Relaxed structures: P-4m2 CdZnTe2(001) [zincblende (100)] on Fd-3m Si(100)

4 cells of CdZnTe2(001) on 5 of Si(100), with [010] along [01-3]; the film is strained by −3.1% and −3.1% in the plane and +3.7% along its normal. The learned potential PET-MAD placed the film on the substrate, for up to three pairs of terminations. DFT then relaxed up to 6 Å on each side of the interface, with the rest of the substrate held and the rest of the film rigid, and the same atoms of each slab alone.

The interface (16 Cd, 10 H, 85 Si, 32 Te and 16 Zn atoms), relaxed in r2SCAN+rVV10:
159
Lattice="3.8403 7.6806 0 -7.6806 3.8403 0 0 0 64" pbc="T T F"
H -1.918 1.659 7.558
H -5.758 5.5 7.558
H -1.918 5.5 7.558
H 1.923 5.5 7.558
H -1.918 9.34 7.558
H -5.766 3.691 8.708
H -1.926 3.691 8.708
H -5.766 7.531 8.708
H -1.926 7.531 8.708
H 1.915 7.531 8.708
Si -1.921 2.223 8.932
Si -5.761 6.063 8.932
Si -1.92 6.063 8.932
Si 1.92 6.063 8.932
Si -1.921 9.904 8.932
Si -0.001 1.895 10.223
Si -3.842 5.736 10.223
Si -0.001 5.736 10.223
Si -3.842 9.576 10.223
Si -0.001 9.576 10.223
Si -3.84 3.818 11.58
Si 0 3.818 11.58
Si -3.84 7.658 11.58
Si 0 7.658 11.58
Si -3.84 11.498 11.58
Si -5.761 3.842 12.936
Si -1.921 3.842 12.936
Si 1.92 3.842 12.936
Si -1.921 7.683 12.936
Si 1.92 7.683 12.936
Si -1.92 1.92 14.29
Si -5.76 5.76 14.29
Si -1.92 5.76 14.29
Si 1.92 5.76 14.29
Si -1.92 9.601 14.29
Si -3.84 1.92 15.648
Si 0 1.92 15.648
Si -3.84 5.76 15.648
Si 0 5.76 15.648
Si -3.84 9.601 15.648
Si 0 0 17.006
Si -3.84 3.84 17.006
Si 0 3.84 17.006
Si -3.84 7.681 17.006
Si 0 7.681 17.006
Si -5.76 3.84 18.363
Si -1.92 3.84 18.363
Si 1.92 3.84 18.363
Si -1.92 7.681 18.363
Si 1.92 7.681 18.363
Si -1.92 1.92 19.721
Si -5.76 5.76 19.721
Si -1.92 5.76 19.721
Si 1.92 5.76 19.721
Si -1.92 9.601 19.721
Si -3.84 1.92 21.079
Si 0 1.92 21.079
Si -3.84 5.76 21.079
Si 0 5.76 21.079
Si -3.84 9.601 21.079
Si 0 0 22.437
Si -3.84 3.84 22.437
Si 0 3.84 22.437
Si -3.84 7.681 22.437
Si 0 7.681 22.437
Si -5.76 3.84 23.794
Si -1.92 3.84 23.794
Si 1.92 3.84 23.794
Si -1.92 7.681 23.794
Si 1.92 7.681 23.794
Si -1.92 1.92 25.152
Si -5.76 5.76 25.152
Si -1.92 5.76 25.152
Si 1.92 5.76 25.152
Si -1.92 9.601 25.152
Si 0.005 2.001 26.468
Si -3.82 5.706 26.532
Si -0.022 5.851 26.519
Si -3.837 9.517 26.476
Si -0.011 9.577 26.559
Si 3.838 7.679 27.639
Si -0.004 3.945 27.837
Si -3.829 3.792 27.943
Si -3.804 7.607 27.903
Si -0.031 7.708 28.024
Si -5.892 3.883 29.097
Si 2.062 7.654 29.132
Si 1.911 3.878 29.17
Si -1.864 3.828 29.299
Si -1.967 7.627 29.476
Si -1.089 1.86 30.382
Si -6.367 5.799 30.363
Si 2.577 5.77 30.428
Si -2.691 9.723 30.444
Si -2.36 5.595 30.756
Zn -4.559 5.499 31.824
Zn 1.337 6.484 32.252
Te -5.661 3.133 32.78
Te -0.728 5.08 32.841
Te -1.991 1.301 32.852
Te -4.139 7.653 33.232
Cd -0.034 0.131 34.537
Cd -4.013 2.107 34.769
Cd -2.413 6.202 34.793
Cd 1.458 4.128 34.923
Te 0.538 2.119 36.528
Te -3.234 4.163 36.526
Te 2.54 6.175 36.519
Te -1.279 8.012 36.585
Zn -1.304 3.231 38.061
Zn -5.144 5.152 38.061
Zn 0.617 7.072 38.061
Zn -3.224 8.992 38.061
Te -2.264 1.311 39.577
Te -6.104 3.232 39.577
Te -0.344 5.152 39.577
Te -4.184 7.072 39.577
Cd -0.344 0.351 41.368
Cd -4.184 2.271 41.368
Cd 1.577 4.192 41.368
Cd -2.264 6.112 41.368
Te 0.617 2.271 43.159
Te -3.224 4.192 43.159
Te 2.537 6.112 43.159
Te -1.304 8.032 43.159
Zn -1.304 3.231 44.675
Zn -5.144 5.152 44.675
Zn 0.617 7.072 44.675
Zn -3.224 8.992 44.675
Te -2.264 1.311 46.191
Te -6.104 3.232 46.191
Te -0.344 5.152 46.191
Te -4.184 7.072 46.191
Cd -0.344 0.351 47.982
Cd -4.184 2.271 47.982
Cd 1.577 4.192 47.982
Cd -2.264 6.112 47.982
Te 0.617 2.271 49.772
Te -3.224 4.192 49.772
Te 2.537 6.112 49.772
Te -1.304 8.032 49.772
Zn -1.304 3.231 51.289
Zn -5.144 5.152 51.289
Zn 0.617 7.072 51.289
Zn -3.224 8.992 51.289
Te -2.26 1.32 52.793
Te -6.108 3.224 52.794
Te -0.347 5.144 52.794
Te -4.18 7.08 52.793
Cd -0.339 0.358 54.597
Cd -4.182 2.274 54.599
Cd 1.579 4.194 54.599
Cd -2.259 6.119 54.597
Te 0.87 2.148 56.439
Te -3.49 4.331 56.432
Te 2.271 6.251 56.432
Te -1.05 7.909 56.439
Zn -1.311 3.24 56.453
Zn -3.231 9 56.453

The strained slab of P-4m2 CdZnTe2(001) [zincblende (100)] alone (16 Cd, 32 Te and 16 Zn atoms), relaxed in r2SCAN+rVV10:
64
Lattice="3.8403 7.6806 0 -7.6806 3.8403 0 0 0 38.4" pbc="T T F"
Te -2.139 1.6 7.441
Te -0.49 4.899 7.439
Zn -5.156 5.165 7.412
Zn 0.606 7.089 7.412
Te -4.06 7.356 7.441
Te -2.412 10.655 7.441
Cd -0.357 0.364 9.274
Cd -4.197 2.284 9.274
Cd 1.564 4.204 9.273
Cd -2.277 6.124 9.273
Te 0.61 2.281 11.069
Te -3.251 4.21 11.069
Te 2.509 6.131 11.069
Te -1.311 8.041 11.069
Zn -1.322 3.245 12.586
Zn -5.162 5.165 12.586
Zn 0.598 7.085 12.586
Zn -3.242 9.005 12.586
Te -2.282 1.325 14.103
Te -6.122 3.245 14.103
Te -0.362 5.165 14.103
Te -4.202 7.085 14.103
Cd -0.362 0.364 15.893
Cd -4.202 2.284 15.893
Cd 1.558 4.205 15.893
Cd -2.282 6.125 15.893
Te 0.598 2.284 17.684
Te -3.242 4.205 17.684
Te 2.518 6.125 17.684
Te -1.322 8.045 17.684
Zn -1.322 3.245 19.2
Zn -5.162 5.165 19.2
Zn 0.598 7.085 19.2
Zn -3.242 9.005 19.2
Te -2.282 1.325 20.717
Te -6.122 3.245 20.717
Te -0.362 5.165 20.717
Te -4.202 7.085 20.717
Cd -0.362 0.364 22.507
Cd -4.202 2.284 22.507
Cd 1.558 4.205 22.507
Cd -2.282 6.125 22.507
Te 0.598 2.284 24.298
Te -3.242 4.205 24.298
Te 2.518 6.125 24.298
Te -1.322 8.045 24.298
Zn -1.322 3.245 25.814
Zn -5.162 5.165 25.814
Zn 0.598 7.085 25.814
Zn -3.242 9.005 25.814
Te -2.278 1.333 27.319
Te -6.126 3.238 27.319
Te -0.366 5.158 27.319
Te -4.199 7.093 27.319
Cd -0.358 0.371 29.123
Cd -4.2 2.287 29.124
Cd 1.561 4.207 29.124
Cd -2.278 6.132 29.123
Te 0.851 2.161 30.965
Zn -1.329 3.253 30.978
Te -3.508 4.344 30.957
Te 2.252 6.264 30.957
Te -1.069 7.922 30.965
Zn -3.25 9.013 30.978
